Relaxed structures from a DFT study of the aqueous equilibrium [Ru(H2O)6]³⁺ + C4H4NO2⁻ ⇌ [Ru(C4H4NO2)(H2O)5]²⁺ + H2O; ligand, in any protonation state: succinimidate

They can include metastable forms and fragments. Learned potentials proposed many of the starting structures.

A dissolved species (4 C, 14 H, 1 N, 7 O and 1 Ru atoms, charge +2, doublet), relaxed in B3LYP-D4 in a continuum of water:
27
pbc="F F F"
Ru 0.218 -0.945 -0.768
O 0.398 -0.481 2.527
C 0.055 0.541 1.918
C -0.264 1.86 2.578
C -0.556 2.794 1.406
C -0.449 1.899 0.196
O -0.667 2.264 -0.968
N -0.079 0.623 0.551
H 0.591 2.168 3.198
H -1.125 1.716 3.249
H 0.175 3.611 1.302
H -1.558 3.248 1.429
O 1.145 -2.024 0.681
O -0.707 0.094 -2.245
O 2.026 -0.182 -1.303
O 0.564 -2.535 -2.151
O -1.569 -1.744 -0.21
H -0.717 1.072 -1.965
H 0.992 -2.984 0.682
H 0.887 -1.615 1.575
H -0.34 -0.002 -3.141
H 2.413 -0.502 -2.139
H 2.156 0.783 -1.267
H -0.214 -2.787 -2.678
H 0.875 -3.359 -1.736
H -2.262 -1.136 0.105
H -1.987 -2.375 -0.825

A dissolved species (4 C, 14 H, 1 N, 7 O and 1 Ru atoms, charge +2, doublet), relaxed in B3LYP-D4 in a continuum of water:
27
pbc="F F F"
Ru 0.191 -0.894 -0.838
O 0.549 -0.492 2.45
C 0.119 0.525 1.888
C -0.219 1.813 2.597
C -0.638 2.752 1.468
C -0.56 1.889 0.233
O -0.867 2.266 -0.906
N -0.106 0.626 0.535
H 0.662 2.152 3.161
H -1.021 1.613 3.325
H 0.036 3.612 1.338
H -1.661 3.145 1.566
O 1.255 -1.951 0.527
O -0.867 0.127 -2.237
O 1.9 0.008 -1.476
O 0.528 -2.431 -2.285
O -1.514 -1.808 -0.209
H -0.911 1.096 -1.936
H 1.14 -2.917 0.515
H 1.032 -1.571 1.443
H -0.547 0.064 -3.154
H 2.352 0.618 -0.865
H 2.578 -0.559 -1.886
H -0.286 -2.79 -2.68
H 1.008 -3.202 -1.935
H -2.213 -1.257 0.187
H -1.941 -2.43 -0.827

A dissolved species (4 C, 14 H, 1 N, 7 O and 1 Ru atoms, charge +2, doublet), relaxed in B3LYP-D4 in a continuum of water:
27
pbc="F F F"
Ru 0.178 -0.979 -0.742
O 0.377 -0.506 2.553
C 0.033 0.515 1.943
C -0.276 1.838 2.6
C -0.574 2.768 1.426
C -0.479 1.867 0.219
O -0.703 2.229 -0.944
N -0.114 0.59 0.577
H 0.586 2.144 3.211
H -1.131 1.699 3.279
H 0.158 3.582 1.313
H -1.574 3.224 1.455
O 1.105 -2.059 0.708
O -0.745 0.061 -2.219
O 1.987 -0.214 -1.269
O 0.454 -2.63 -2.069
O -1.608 -1.783 -0.19
H -0.753 1.039 -1.941
H 0.935 -3.017 0.714
H 0.856 -1.644 1.601
H -0.385 -0.04 -3.118
H 2.352 -0.475 -2.134
H 2.136 0.743 -1.161
H 1.381 -2.909 -2.167
H 0.135 -2.469 -2.974
H -2.295 -1.182 0.152
H -2.034 -2.392 -0.82

A dissolved species (4 C, 14 H, 1 N, 7 O and 1 Ru atoms, charge +2, doublet), relaxed in B3LYP-D4 in a continuum of water:
27
pbc="F F F"
Ru -1.088 0.261 -0.393
O 1.128 1.578 1.696
C 1.48 0.491 1.233
C 2.785 -0.195 1.55
C 2.702 -1.52 0.796
C 1.39 -1.443 0.056
O 0.968 -2.307 -0.715
N 0.72 -0.266 0.355
H 2.876 -0.302 2.641
H 3.608 0.453 1.211
H 2.677 -2.401 1.456
H 3.511 -1.676 0.068
O -2.963 0.788 -1.152
O -1.348 1.716 1.084
O -1.978 -1.12 0.821
O -0.193 1.633 -1.609
O -1.035 -1.214 -1.871
H -3.178 1.735 -1.21
H -3.227 0.381 -1.996
H -1.677 2.557 0.724
H -0.422 1.886 1.438
H -2.59 -1.75 0.398
H -2.409 -0.785 1.627
H -0.446 1.629 -2.549
H -0.198 2.559 -1.306
H -0.278 -1.816 -1.598
H -0.815 -0.87 -2.754

A dissolved species (4 C, 14 H, 1 N, 7 O and 1 Ru atoms, charge +2, doublet), relaxed in B3LYP-D4 in a continuum of water:
27
pbc="F F F"
Ru 0.249 0.532 -1.082
O -2.421 0.055 0.812
C -1.377 -0.339 1.336
C -1.288 -1 2.688
C 0.208 -1.216 2.901
C 0.836 -0.746 1.613
O 2.038 -0.812 1.352
N -0.123 -0.231 0.753
H -1.763 -0.349 3.436
H -1.865 -1.938 2.653
H 0.494 -2.263 3.076
H 0.623 -0.617 3.727
O 0.636 1.329 -2.975
O 2.155 -0.322 -1.163
O -1.587 1.534 -1.109
O 1.12 2.174 -0.238
O -0.623 -1.087 -1.97
H -0.087 1.314 -3.626
H 1.439 1.022 -3.43
H 2.353 -0.586 -0.215
H 2.196 -1.134 -1.696
H -2.154 1.039 -0.445
H -2.036 1.471 -1.97
H 2.03 2.383 -0.516
H 0.607 3.002 -0.257
H -1.538 -1.292 -1.703
H -0.121 -1.923 -1.95

A dissolved species (4 C, 14 H, 1 N, 7 O and 1 Ru atoms, charge +2, doublet), relaxed in B3LYP-D4 in a continuum of water:
27
pbc="F F F"
Ru 0.082 0.913 -0.767
O -1.132 -2.173 -0.829
C -0.671 -1.851 0.269
C -0.656 -2.743 1.485
C 0.063 -1.915 2.545
C 0.34 -0.599 1.862
O 0.881 0.368 2.401
N -0.097 -0.621 0.546
H -0.149 -3.685 1.228
H -1.696 -2.989 1.748
H 1.023 -2.348 2.867
H -0.533 -1.725 3.45
O -0.424 -0.291 -2.402
O -1.904 1.329 -0.554
O 2.067 0.497 -0.975
O 0.613 2.278 0.727
O 0.251 2.501 -2.108
H -0.759 -1.145 -1.991
H -0.102 2.895 0.961
H 0.922 3.179 -1.912
H 2.7 1.199 -0.74
H -2.48 1.147 -1.318
H 0.321 2.289 -3.055
H 0.785 1.711 1.538
H -2.145 2.205 -0.205
H 2.36 0.098 -1.814
H 0.34 -0.525 -2.957

A dissolved species (4 C, 14 H, 1 N, 7 O and 1 Ru atoms, charge +2, doublet), relaxed in B3LYP-D4 in a continuum of water:
27
pbc="F F F"
Ru 0.646 0.964 -0.255
O -0.332 -1.797 -1.809
C -0.8 -1.685 -0.674
C -1.714 -2.69 -0.018
C -2.059 -2.057 1.327
C -1.255 -0.781 1.353
O -1.216 0.005 2.301
N -0.557 -0.611 0.167
H -2.581 -2.862 -0.672
H -1.172 -3.644 0.071
H -1.782 -2.669 2.198
H -3.124 -1.798 1.43
O 0.586 0.536 -2.298
O -1.004 2.151 -0.461
O 0.72 1.584 1.738
O 1.865 2.602 -0.697
O 2.288 -0.229 -0.038
H 1.463 0.593 -2.717
H 0.301 -0.427 -2.346
H -1.306 2.33 -1.37
H -1.008 2.996 0.024
H -0.021 1.073 2.186
H 1.545 1.339 2.191
H 2.244 3.088 0.056
H 2.578 2.476 -1.348
H 3.017 0.109 0.514
H 2.679 -0.593 -0.852

A dissolved species (4 C, 14 H, 1 N, 7 O and 1 Ru atoms, charge +2, doublet), relaxed in B3LYP-D4 in a continuum of water:
27
pbc="F F F"
Ru 0.128 0.93 -0.723
O 2.194 -1.083 0.893
C 1.008 -1.293 1.156
C 0.518 -2.346 2.119
C -1.002 -2.244 2.041
C -1.247 -1.098 1.092
O -2.36 -0.662 0.792
N -0.053 -0.595 0.602
H 0.924 -2.119 3.117
H 0.921 -3.323 1.812
H -1.489 -2.02 3.002
H -1.484 -3.145 1.63
O -0.49 -0.295 -2.235
O -1.841 1.541 -0.39
O 2.14 0.52 -1.098
O 0.755 2.153 0.788
O 0.312 2.519 -2.069
H -1.432 -0.249 -2.48
H 1.567 2.668 0.631
H 1.136 2.571 -2.584
H 2.294 0.074 -1.949
H -2.288 0.745 0.031
H -0.424 2.67 -2.688
H 0.091 2.757 1.165
H -2.313 1.733 -1.218
H 2.404 -0.129 -0.377
H 0.029 -0.281 -3.059

A dissolved species (4 C, 14 H, 1 N, 7 O and 1 Ru atoms, charge +2, doublet), relaxed in B3LYP-D4 in a continuum of water:
27
pbc="F F F"
Ru 0.214 -0.943 -0.771
O 0.39 -0.478 2.524
C 0.048 0.544 1.915
C -0.272 1.864 2.573
C -0.56 2.798 1.4
C -0.451 1.902 0.191
O -0.668 2.266 -0.973
N -0.084 0.625 0.548
H 0.582 2.17 3.195
H -1.134 1.721 3.243
H 0.173 3.613 1.298
H -1.561 3.253 1.421
O 1.143 -2.019 0.68
O -0.714 0.095 -2.247
O 2.021 -0.177 -1.305
O 0.553 -2.531 -2.159
O -1.571 -1.746 -0.213
H -0.721 1.073 -1.97
H 0.992 -2.98 0.679
H 0.882 -1.612 1.573
H -0.351 -0.006 -3.144
H 2.408 -0.491 -2.142
H 2.15 0.788 -1.262
H -0.259 -2.91 -2.539
H 1.039 -3.286 -1.781
H -2.274 -1.139 0.082
H -1.977 -2.395 -0.817

A dissolved species with 12 outer waters (4 C, 38 H, 1 N, 19 O and 1 Ru atoms, charge +2, doublet), relaxed in B3LYP-D4 in a continuum of water:
63
pbc="F F F"
Ru 0.413 -0.094 0.569
O -0.182 0.672 3.765
C -0.593 1.538 2.986
C -1.289 2.808 3.414
C -1.571 3.527 2.099
C -1.056 2.57 1.056
O -1.165 2.762 -0.172
N -0.477 1.469 1.612
H -0.63 3.363 4.098
H -2.198 2.541 3.974
H -1.037 4.484 1.991
H -2.637 3.721 1.909
O 1.318 -0.783 2.27
O -0.484 0.493 -1.154
O 2.03 1.055 0.206
O 1.39 -1.706 -0.46
O -1.198 -1.252 0.985
H -0.756 1.446 -1.051
H 1.407 -1.779 2.263
H 0.796 -0.446 3.048
H -0.034 0.331 -2.034
H 2.677 0.738 -0.482
H 2.043 2.059 0.317
H 0.891 -2.098 -1.225
H 1.554 -2.441 0.191
H -2.058 -0.755 1.166
H -1.398 -1.996 0.348
O -3.836 1.784 -0.664
H -3.901 1.318 -1.512
H -2.97 2.234 -0.692
O -0.995 1.027 -5.463
H -0.768 0.744 -6.363
H -0.952 1.996 -5.493
O 1.604 -3.318 1.651
H 2.395 -3.858 1.892
H 0.824 -3.929 1.613
O 0.079 -2.599 -2.637
H 0.531 -3.276 -3.163
H 0.196 -1.743 -3.119
O 3.807 -4.807 2.331
H 4.302 -4.424 3.073
H 4.457 -4.873 1.614
O -3.402 0.075 1.444
H -3.599 0.664 0.672
H -4.179 -0.498 1.534
O 2.1 3.624 0.605
H 2.995 3.982 0.501
H 1.527 4.162 0.003
O 0.304 4.99 -0.951
H 0.493 4.981 -1.902
H -0.373 4.292 -0.817
O -1.691 -3.25 -0.681
H -1.156 -3.061 -1.489
H -2.609 -3.348 -0.975
O -0.597 -4.874 1.301
H -1.045 -4.367 0.585
H -1.217 -4.858 2.046
O 0.522 -0.07 -3.516
H 0.014 0.348 -4.26
H 1.459 0.122 -3.679
O 3.561 -0.298 -1.478
H 3.464 -0.12 -2.426
H 2.902 -0.998 -1.276
